Relaxed structures from a DFT study of MoSi2 (I4/mmm); C11b structure, in compression along [110]

They can include metastable forms, forms that only their symmetry keeps from distorting, and reference structures, such as a clean host or a free molecule. Many lattices were held, and may come from another functional.

The crystal (MoSi2), relaxed in r2SCAN with its compressive strain held at 0.8% and its other strains free:
{"group": "Fmmm", "cell": {"a": 4.492, "b": 4.533, "c": 7.827}, "sites": [["Mo", "4a", 0, 0, 0], ["Si", "8i", 0, 0, 0.3352]]}

The crystal (MoSi2), relaxed in r2SCAN with its compressive strain held at 2% and its other strains free:
{"group": "Fmmm", "cell": {"a": 4.438, "b": 4.538, "c": 7.844}, "sites": [["Mo", "4a", 0, 0, 0], ["Si", "8i", 0, 0, 0.3351]]}

The crystal (MoSi2), relaxed in r2SCAN with its compressive strain held at 4% and its other strains free:
{"group": "Fmmm", "cell": {"a": 4.347, "b": 4.548, "c": 7.876}, "sites": [["Mo", "4a", 0, 0, 0], ["Si", "8i", 0, 0, 0.3348]]}

The crystal (MoSi2), relaxed in r2SCAN with its compressive strain held at 6% and its other strains free:
{"group": "Fmmm", "cell": {"a": 4.257, "b": 4.558, "c": 7.916}, "sites": [["Mo", "4a", 0, 0, 0], ["Si", "8i", 0, 0, 0.3345]]}

The crystal (MoSi2), relaxed in r2SCAN with its compressive strain held at 8% and its other strains free:
{"group": "Fmmm", "cell": {"a": 4.166, "b": 4.57, "c": 7.965}, "sites": [["Mo", "4a", 0, 0, 0], ["Si", "8i", 0, 0, 0.334]]}

The crystal (MoSi2), relaxed in r2SCAN with its compressive strain held at 10% and its other strains free:
{"group": "Fmmm", "cell": {"a": 4.076, "b": 4.581, "c": 8.027}, "sites": [["Mo", "4a", 0, 0, 0], ["Si", "8i", 0, 0, 0.3334]]}

The crystal (MoSi2), relaxed in r2SCAN with its compressive strain held at 12% and its other strains free:
{"group": "Fmmm", "cell": {"a": 3.985, "b": 4.594, "c": 8.101}, "sites": [["Mo", "4a", 0, 0, 0], ["Si", "8i", 0, 0, 0.3327]]}

The crystal (MoSi2), relaxed in r2SCAN with its compressive strain held at 14% and its other strains free:
{"group": "Fmmm", "cell": {"a": 3.894, "b": 4.612, "c": 8.196}, "sites": [["Mo", "4a", 0, 0, 0], ["Si", "8i", 0, 0, 0.3319]]}

The crystal (MoSi2), relaxed in r2SCAN with its compressive strain held at 16% and its other strains free:
{"group": "Fmmm", "cell": {"a": 3.804, "b": 4.64, "c": 8.319}, "sites": [["Mo", "4a", 0, 0, 0], ["Si", "8i", 0, 0, 0.3311]]}

The crystal (MoSi2), relaxed in r2SCAN with its compressive strain held at 20% and its other strains free:
{"group": "Fmmm", "cell": {"a": 3.623, "b": 4.756, "c": 8.798}, "sites": [["Mo", "4a", 0, 0, 0], ["Si", "8i", 0, 0, 0.3295]]}

The crystal (MoSi2), relaxed in r2SCAN with its compressive strain held at 19% and its other strains free:
{"group": "Fmmm", "cell": {"a": 3.668, "b": 4.715, "c": 8.63}, "sites": [["Mo", "4a", 0, 0, 0], ["Si", "8i", 0, 0, 0.33]]}

The crystal (MoSi2), relaxed in r2SCAN with its compressive strain held at 18% and its other strains free:
{"group": "Fmmm", "cell": {"a": 3.713, "b": 4.684, "c": 8.515}, "sites": [["Mo", "4a", 0, 0, 0], ["Si", "8i", 0, 0, 0.3303]]}

The crystal (MoSi2), relaxed in PBEsol with its compressive strain held at 0.8% and its other strains free:
{"group": "Fmmm", "cell": {"a": 4.478, "b": 4.518, "c": 7.834}, "sites": [["Mo", "4a", 0, 0, 0], ["Si", "8i", 0, 0, 0.335]]}

The crystal (MoSi2), relaxed in PBEsol with its compressive strain held at 2% and its other strains free:
{"group": "Fmmm", "cell": {"a": 4.424, "b": 4.524, "c": 7.851}, "sites": [["Mo", "4a", 0, 0, 0], ["Si", "8i", 0, 0, 0.3349]]}

The crystal (MoSi2), relaxed in PBEsol with its compressive strain held at 4% and its other strains free:
{"group": "Fmmm", "cell": {"a": 4.333, "b": 4.535, "c": 7.885}, "sites": [["Mo", "4a", 0, 0, 0], ["Si", "8i", 0, 0, 0.3347]]}

The crystal (MoSi2), relaxed in PBEsol with its compressive strain held at 6% and its other strains free:
{"group": "Fmmm", "cell": {"a": 4.243, "b": 4.545, "c": 7.927}, "sites": [["Mo", "4a", 0, 0, 0], ["Si", "8i", 0, 0, 0.3344]]}

The crystal (MoSi2), relaxed in PBEsol with its compressive strain held at 8% and its other strains free:
{"group": "Fmmm", "cell": {"a": 4.153, "b": 4.558, "c": 7.98}, "sites": [["Mo", "4a", 0, 0, 0], ["Si", "8i", 0, 0, 0.334]]}

The crystal (MoSi2), relaxed in PBEsol with its compressive strain held at 10% and its other strains free:
{"group": "Fmmm", "cell": {"a": 4.063, "b": 4.568, "c": 8.046}, "sites": [["Mo", "4a", 0, 0, 0], ["Si", "8i", 0, 0, 0.3334]]}

The crystal (MoSi2), relaxed in PBEsol with its compressive strain held at 12% and its other strains free:
{"group": "Fmmm", "cell": {"a": 3.972, "b": 4.581, "c": 8.128}, "sites": [["Mo", "4a", 0, 0, 0], ["Si", "8i", 0, 0, 0.3328]]}

The crystal (MoSi2), relaxed in PBEsol with its compressive strain held at 14% and its other strains free:
{"group": "Fmmm", "cell": {"a": 3.882, "b": 4.6, "c": 8.234}, "sites": [["Mo", "4a", 0, 0, 0], ["Si", "8i", 0, 0, 0.3321]]}

The crystal (MoSi2), relaxed in PBEsol with its compressive strain held at 16% and its other strains free:
{"group": "Fmmm", "cell": {"a": 3.792, "b": 4.629, "c": 8.369}, "sites": [["Mo", "4a", 0, 0, 0], ["Si", "8i", 0, 0, 0.3313]]}

The crystal (MoSi2), relaxed in PBEsol with its compressive strain held at 20% and its other strains free:
{"group": "Fmmm", "cell": {"a": 3.611, "b": 4.725, "c": 9.001}, "sites": [["Mo", "4a", 0, 0, 0], ["Si", "8i", 0, 0, 0.33]]}

The crystal (MoSi2), relaxed in PBEsol with its compressive strain held at 19% and its other strains free:
{"group": "Fmmm", "cell": {"a": 3.656, "b": 4.691, "c": 8.731}, "sites": [["Mo", "4a", 0, 0, 0], ["Si", "8i", 0, 0, 0.3305]]}

The crystal (MoSi2), relaxed in PBEsol with its compressive strain held at 18.5% and its other strains free:
{"group": "Fmmm", "cell": {"a": 3.679, "b": 4.679, "c": 8.66}, "sites": [["Mo", "4a", 0, 0, 0], ["Si", "8i", 0, 0, 0.3306]]}

The crystal (MoSi2), relaxed in PBEsol with its compressive strain held at 17.63% and its other strains free:
{"group": "Fmmm", "cell": {"a": 3.718, "b": 4.66, "c": 8.548}, "sites": [["Mo", "4a", 0, 0, 0], ["Si", "8i", 0, 0, 0.3308]]}

The crystal (MoSi2), relaxed in PBEsol with its compressive strain held at 18% and its other strains free:
{"group": "Fmmm", "cell": {"a": 3.701, "b": 4.665, "c": 8.596}, "sites": [["Mo", "4a", 0, 0, 0], ["Si", "8i", 0, 0, 0.3307]]}

The crystal (MoSi2), relaxed in PBEsol with its compressive strain held at 17.18% and its other strains free:
{"group": "Fmmm", "cell": {"a": 3.738, "b": 4.651, "c": 8.497}, "sites": [["Mo", "4a", 0, 0, 0], ["Si", "8i", 0, 0, 0.331]]}

The crystal (MoSi2), relaxed in RPBE with its compressive strain held at 0.8% and its other strains free:
{"group": "Fmmm", "cell": {"a": 4.531, "b": 4.572, "c": 7.909}, "sites": [["Mo", "4a", 0, 0, 0], ["Si", "8i", 0, 0, 0.335]]}

The crystal (MoSi2), relaxed in RPBE with its compressive strain held at 2% and its other strains free:
{"group": "Fmmm", "cell": {"a": 4.476, "b": 4.578, "c": 7.926}, "sites": [["Mo", "4a", 0, 0, 0], ["Si", "8i", 0, 0, 0.3349]]}

The crystal (MoSi2), relaxed in RPBE with its compressive strain held at 4% and its other strains free:
{"group": "Fmmm", "cell": {"a": 4.385, "b": 4.589, "c": 7.959}, "sites": [["Mo", "4a", 0, 0, 0], ["Si", "8i", 0, 0, 0.3346]]}

The crystal (MoSi2), relaxed in RPBE with its compressive strain held at 6% and its other strains free:
{"group": "Fmmm", "cell": {"a": 4.293, "b": 4.601, "c": 7.999}, "sites": [["Mo", "4a", 0, 0, 0], ["Si", "8i", 0, 0, 0.3343]]}

The crystal (MoSi2), relaxed in RPBE with its compressive strain held at 8% and its other strains free:
{"group": "Fmmm", "cell": {"a": 4.202, "b": 4.613, "c": 8.051}, "sites": [["Mo", "4a", 0, 0, 0], ["Si", "8i", 0, 0, 0.3339]]}

The crystal (MoSi2), relaxed in RPBE with its compressive strain held at 10% and its other strains free:
{"group": "Fmmm", "cell": {"a": 4.111, "b": 4.625, "c": 8.116}, "sites": [["Mo", "4a", 0, 0, 0], ["Si", "8i", 0, 0, 0.3332]]}

The crystal (MoSi2), relaxed in RPBE with its compressive strain held at 12% and its other strains free:
{"group": "Fmmm", "cell": {"a": 4.019, "b": 4.639, "c": 8.197}, "sites": [["Mo", "4a", 0, 0, 0], ["Si", "8i", 0, 0, 0.3325]]}

The crystal (MoSi2), relaxed in RPBE with its compressive strain held at 14% and its other strains free:
{"group": "Fmmm", "cell": {"a": 3.928, "b": 4.659, "c": 8.301}, "sites": [["Mo", "4a", 0, 0, 0], ["Si", "8i", 0, 0, 0.3318]]}

The crystal (MoSi2), relaxed in RPBE with its compressive strain held at 16% and its other strains free:
{"group": "Fmmm", "cell": {"a": 3.836, "b": 4.691, "c": 8.435}, "sites": [["Mo", "4a", 0, 0, 0], ["Si", "8i", 0, 0, 0.3309]]}

The crystal (MoSi2), relaxed in RPBE with its compressive strain held at 20% and its other strains free:
{"group": "Fmmm", "cell": {"a": 3.654, "b": 4.824, "c": 9.044}, "sites": [["Mo", "4a", 0, 0, 0], ["Si", "8i", 0, 0, 0.3294]]}

The crystal (MoSi2), relaxed in RPBE with its compressive strain held at 19% and its other strains free:
{"group": "Fmmm", "cell": {"a": 3.699, "b": 4.771, "c": 8.788}, "sites": [["Mo", "4a", 0, 0, 0], ["Si", "8i", 0, 0, 0.33]]}

The crystal (MoSi2), relaxed in RPBE with its compressive strain held at 18.5% and its other strains free:
{"group": "Fmmm", "cell": {"a": 3.722, "b": 4.755, "c": 8.72}, "sites": [["Mo", "4a", 0, 0, 0], ["Si", "8i", 0, 0, 0.3301]]}

The crystal (MoSi2), relaxed in RPBE with its compressive strain held at 17.63% and its other strains free:
{"group": "Fmmm", "cell": {"a": 3.762, "b": 4.731, "c": 8.61}, "sites": [["Mo", "4a", 0, 0, 0], ["Si", "8i", 0, 0, 0.3304]]}

The crystal (MoSi2), relaxed in RPBE with its compressive strain held at 18% and its other strains free:
{"group": "Fmmm", "cell": {"a": 3.745, "b": 4.736, "c": 8.658}, "sites": [["Mo", "4a", 0, 0, 0], ["Si", "8i", 0, 0, 0.3302]]}

The crystal (MoSi2), relaxed in RPBE with its compressive strain held at 17.18% and its other strains free:
{"group": "Fmmm", "cell": {"a": 3.783, "b": 4.719, "c": 8.561}, "sites": [["Mo", "4a", 0, 0, 0], ["Si", "8i", 0, 0, 0.3305]]}
